Relaxed crystal structures

HfCrGe (P-62m), relaxed in r2SCAN:
{"group": "P-62m", "cell": {"a": 6.774, "c": 3.711}, "sites": [["Hf", "3f", 0.4104, 0, 0], ["Cr", "3g", 0.7555, 0, 0.5], ["Ge", "1a", 0, 0, 0], ["Ge", "2d", "1/3", "2/3", 0.5]]}

TmMnGe (P-62m), relaxed in r2SCAN:
{"group": "P-62m", "cell": {"a": 6.958, "c": 4.096}, "sites": [["Tm", "3f", 0.416, 0, 0], ["Mn", "3g", 0.7626, 0, 0.5], ["Ge", "1a", 0, 0, 0], ["Ge", "2d", "1/3", "2/3", 0.5]]}
